Relaxed surfaces of RbAlSi (P4/nmm)

Miller indices refer to the conventional cell with roughly a = 4.3 Å, c = 8.8 Å. A slab's termination, or an adsorbate's site, needn't be the most stable one. Unless it was free, the lattice is the bulk crystal's, which may come from another functional.

A (001) slab (4 Al, 4 Rb and 4 Si atoms), relaxed in r2SCAN:
12
Lattice="4.2949 0 0 0 4.2949 0 0 0 30.7916" pbc="T T F"
Rb 3.221 3.221 7.879
Si 1.074 1.074 9.526
Al 3.221 1.074 10.973
Al 1.074 3.221 10.973
Si 3.221 3.221 12.429
Rb 1.074 1.074 14.018
Rb 3.221 3.221 16.773
Si 1.074 1.074 18.362
Al 3.221 1.074 19.818
Al 1.074 3.221 19.818
Si 3.221 3.221 21.266
Rb 1.074 1.074 22.913
